Relaxed structures: Fm-3m MgO(100) on I41/amd ScPO4(110)

6 cells of MgO(100) on 2 of ScPO4(110), with [011] along [001]; the film is strained by +4.5% and −2.0% in the plane and −0.6% along its normal. The learned potential PET-MAD placed the film on the substrate, for up to three pairs of terminations. DFT then relaxed up to 6 Å on each side of the interface, with the rest of the substrate held and the rest of the film rigid, and the same atoms of each slab alone.

The interface (54 Mg, 118 O, 16 P and 16 Sc atoms), relaxed in r2SCAN+rVV10:
204
Lattice="3.0715 4.9168 0 -7.8709 4.9168 0 0 0 50.4" pbc="T T F"
O -1.218 1.14 6.808
O -1.169 3.771 6.8
O -3.618 6.057 6.808
O -3.569 8.688 6.8
P -1.2 2.458 7.592
P -3.599 7.375 7.592
Sc -5.137 4.914 7.827
Sc 0.334 4.914 7.827
O -2.478 2.186 8.479
O 0.07 2.737 8.491
O -4.878 7.103 8.479
O -2.33 7.654 8.491
O -3.646 4.567 9.221
O 1.826 4.567 9.221
O -6.631 5.27 9.214
O -1.16 5.27 9.214
Sc -3.936 2.459 10.002
Sc 1.536 2.459 10.002
P -0.001 0 10.051
P -2.401 4.917 10.051
O -0.18 1.271 10.884
O -2.218 3.644 10.88
O -2.58 6.188 10.884
O -4.617 8.561 10.88
O -4.946 3.646 11.51
O 0.525 3.646 11.51
O -5.322 6.186 11.508
O 0.149 6.186 11.508
Sc -1.2 2.458 12.353
P -5.135 4.917 12.353
P 0.336 4.917 12.353
Sc -3.599 7.375 12.353
O -6.362 4.537 13.192
O -0.89 4.537 13.192
O -3.909 5.297 13.192
O 1.562 5.297 13.192
O 0.31 2.078 13.835
O -2.709 2.838 13.835
O -2.09 6.995 13.835
O -5.109 7.755 13.835
Sc 0 0 14.673
P -3.935 2.458 14.673
P 1.536 2.458 14.673
Sc -2.4 4.917 14.673
O -4.132 3.727 15.512
O 1.339 3.727 15.512
O -6.139 6.107 15.512
O -0.668 6.107 15.512
O -1.004 1.19 16.155
O -1.396 3.727 16.155
O -3.403 6.107 16.155
O -3.796 8.644 16.155
P -1.2 2.458 16.993
Sc -5.135 4.917 16.993
Sc 0.336 4.917 16.993
P -3.599 7.375 16.993
O -2.426 2.078 17.832
O 0.026 2.838 17.832
O -4.826 6.995 17.832
O -2.373 7.755 17.832
O -3.626 4.537 18.475
O 1.845 4.537 18.475
O -6.645 5.297 18.475
O -1.173 5.297 18.475
P 0 0 19.314
Sc -3.935 2.458 19.314
Sc 1.536 2.458 19.314
P -2.4 4.917 19.314
O -0.189 1.27 20.151
O -2.206 3.643 20.157
O -2.593 6.191 20.157
O -4.61 8.563 20.151
O 0.545 3.612 20.82
O -4.955 3.676 20.777
O -5.344 6.221 20.818
O 0.156 6.157 20.776
Sc -1.179 2.41 21.639
P -5.161 4.933 21.637
P 0.362 4.901 21.637
Sc -3.621 7.424 21.638
O -0.891 4.53 22.463
O -6.383 4.555 22.475
O -3.908 5.303 22.463
O 1.583 5.279 22.475
O -2.668 2.703 23.121
O -2.133 7.132 23.123
O 0.26 2.043 23.19
O -5.06 7.791 23.187
Sc -2.4 4.917 23.796
P -3.935 2.458 23.984
P 1.536 2.458 23.991
Sc 0 0 24.102
O 1.251 3.769 24.722
O -6.048 6.063 24.721
O -3.842 3.75 24.821
O -0.953 6.082 24.82
O -7.868 4.916 26.235
Mg 0.948 4.466 26.748
Mg -5.741 5.365 26.747
Mg -3.213 3.683 26.915
O -1.116 4.081 26.879
O -3.677 5.751 26.879
Mg -1.58 6.148 26.915
O -2.552 1.629 26.977
Mg -0.56 2.095 26.97
O -6.332 7.374 27.046
Mg -4.233 7.737 26.97
O -2.241 8.202 26.977
O -0.527 2.014 29.02
Mg -5.253 3.291 29.003
O -3.169 3.694 29.013
Mg -1.084 4.105 28.988
O 1.03 4.51 28.996
O -5.823 5.321 28.996
Mg -3.709 5.726 28.988
O -1.624 6.138 29.012
Mg 0.46 6.54 29.002
Mg -6.332 7.374 29.02
O -4.266 7.817 29.02
Mg -7.867 4.916 29.121
O -2.618 1.637 31.101
Mg -0.544 2.055 31.11
O -5.246 3.278 31.101
Mg -3.165 3.685 31.089
O -1.08 4.093 31.09
Mg 0.987 4.506 31.102
O -7.868 4.915 31.129
Mg -5.78 5.326 31.102
O -3.713 5.738 31.091
Mg -1.628 6.146 31.089
O -6.332 7.374 31.107
Mg -4.248 7.776 31.11
Mg -2.62 1.638 33.186
O -0.54 2.047 33.186
Mg -5.244 3.277 33.186
O -3.164 3.686 33.186
Mg -1.084 4.096 33.186
O 0.995 4.506 33.186
Mg -7.867 4.916 33.186
O -5.788 5.325 33.186
Mg -3.708 5.735 33.186
O -1.628 6.145 33.186
Mg -6.332 7.374 33.186
O -4.252 7.784 33.186
O -2.62 1.638 35.266
Mg -0.54 2.047 35.266
O -5.244 3.277 35.266
Mg -3.164 3.686 35.266
O -1.084 4.096 35.266
Mg 0.995 4.506 35.266
O -7.867 4.916 35.266
Mg -5.788 5.325 35.266
O -3.708 5.735 35.266
Mg -1.628 6.145 35.266
O -6.332 7.374 35.266
Mg -4.252 7.784 35.266
Mg -2.62 1.638 37.347
O -0.54 2.047 37.347
Mg -5.244 3.277 37.347
O -3.164 3.686 37.347
Mg -1.084 4.096 37.347
O 0.995 4.506 37.347
Mg -7.867 4.916 37.347
O -5.788 5.325 37.347
Mg -3.708 5.735 37.347
O -1.628 6.145 37.347
Mg -6.332 7.374 37.347
O -4.252 7.784 37.347
O -2.621 1.637 39.413
Mg -0.542 2.047 39.429
O -5.245 3.276 39.413
Mg -3.165 3.687 39.429
O -1.086 4.096 39.413
Mg 0.994 4.506 39.429
O -7.869 4.915 39.413
Mg -5.789 5.325 39.429
O -3.709 5.734 39.413
Mg -1.63 6.145 39.429
O -6.333 7.373 39.413
Mg -4.253 7.784 39.429
Mg -2.62 1.638 41.509
O -0.542 2.047 41.491
Mg -5.244 3.277 41.509
O -3.166 3.686 41.491
Mg -1.084 4.097 41.509
O 0.994 4.505 41.491
Mg -7.867 4.916 41.509
O -5.789 5.325 41.491
Mg -3.708 5.736 41.509
O -1.63 6.144 41.491
Mg -6.332 7.375 41.509
O -4.253 7.783 41.491
O -2.62 1.638 43.6
Mg -0.54 2.048 43.58
O -5.243 3.277 43.6
Mg -3.163 3.687 43.58
O -1.084 4.096 43.6
Mg 0.996 4.506 43.58
O -7.867 4.915 43.6
Mg -5.787 5.325 43.58
O -3.708 5.735 43.6
Mg -1.628 6.145 43.58
O -6.331 7.374 43.6
Mg -4.251 7.784 43.58

The strained slab of Fm-3m MgO(100) alone (54 Mg and 54 O atoms), relaxed in r2SCAN+rVV10:
108
Lattice="3.0715 4.9168 0 -7.8709 4.9168 0 0 0 30.24" pbc="T T F"
O -2.618 1.637 6.766
Mg -0.538 2.047 6.808
O -5.241 3.276 6.766
Mg -3.162 3.686 6.808
O -1.082 4.096 6.766
Mg 0.998 4.506 6.808
O -7.865 4.915 6.766
Mg -5.785 5.325 6.808
O -3.706 5.735 6.766
Mg -1.626 6.145 6.808
O -6.329 7.374 6.766
Mg -4.25 7.784 6.808
Mg -2.618 1.637 8.869
O -0.538 2.047 8.876
Mg -5.241 3.276 8.869
O -3.162 3.686 8.876
Mg -1.082 4.096 8.869
O 0.998 4.506 8.876
Mg -7.865 4.915 8.869
O -5.785 5.325 8.876
Mg -3.706 5.735 8.869
O -1.626 6.145 8.876
Mg -6.329 7.374 8.869
O -4.25 7.784 8.876
O -2.618 1.637 10.956
Mg -0.538 2.047 10.957
O -5.241 3.276 10.956
Mg -3.162 3.686 10.957
O -1.082 4.096 10.956
Mg 0.998 4.506 10.957
O -7.865 4.915 10.956
Mg -5.785 5.325 10.957
O -3.706 5.735 10.956
Mg -1.626 6.145 10.957
O -6.329 7.374 10.956
Mg -4.25 7.784 10.957
Mg -2.618 1.637 13.04
O -0.538 2.047 13.04
Mg -5.241 3.276 13.04
O -3.162 3.686 13.04
Mg -1.082 4.096 13.04
O 0.998 4.506 13.04
Mg -7.865 4.915 13.04
O -5.785 5.325 13.04
Mg -3.706 5.735 13.04
O -1.626 6.145 13.04
Mg -6.329 7.374 13.04
O -4.25 7.784 13.04
O -2.618 1.637 15.12
Mg -0.538 2.047 15.12
O -5.241 3.276 15.12
Mg -3.162 3.686 15.12
O -1.082 4.096 15.12
Mg 0.998 4.506 15.12
O -7.865 4.915 15.12
Mg -5.785 5.325 15.12
O -3.706 5.735 15.12
Mg -1.626 6.145 15.12
O -6.329 7.374 15.12
Mg -4.25 7.784 15.12
Mg -2.618 1.637 17.201
O -0.538 2.047 17.201
Mg -5.241 3.276 17.201
O -3.162 3.686 17.201
Mg -1.082 4.096 17.201
O 0.998 4.506 17.201
Mg -7.865 4.915 17.201
O -5.785 5.325 17.201
Mg -3.706 5.735 17.201
O -1.626 6.145 17.201
Mg -6.329 7.374 17.201
O -4.25 7.784 17.201
O -2.619 1.637 19.267
Mg -0.539 2.047 19.283
O -5.243 3.276 19.267
Mg -3.163 3.686 19.283
O -1.083 4.095 19.267
Mg 0.996 4.506 19.283
O -7.866 4.915 19.267
Mg -5.787 5.325 19.283
O -3.707 5.734 19.267
Mg -1.627 6.145 19.283
O -6.331 7.373 19.267
Mg -4.251 7.784 19.283
O -0.539 2.047 21.345
O -3.163 3.686 21.345
O 0.996 4.505 21.345
O -5.787 5.325 21.345
O -1.627 6.144 21.345
O -4.251 7.783 21.345
Mg -2.618 1.638 21.363
Mg -5.241 3.277 21.363
Mg -1.082 4.097 21.363
Mg -7.865 4.916 21.363
Mg -3.705 5.735 21.363
Mg -6.329 7.374 21.363
Mg -0.537 2.047 23.434
Mg -3.161 3.686 23.434
Mg 0.999 4.506 23.434
Mg -5.785 5.325 23.434
Mg -1.625 6.145 23.434
Mg -4.249 7.784 23.434
O -2.617 1.637 23.454
O -5.241 3.276 23.454
O -1.082 4.096 23.454
O -7.865 4.915 23.454
O -3.705 5.735 23.454
O -6.329 7.374 23.454
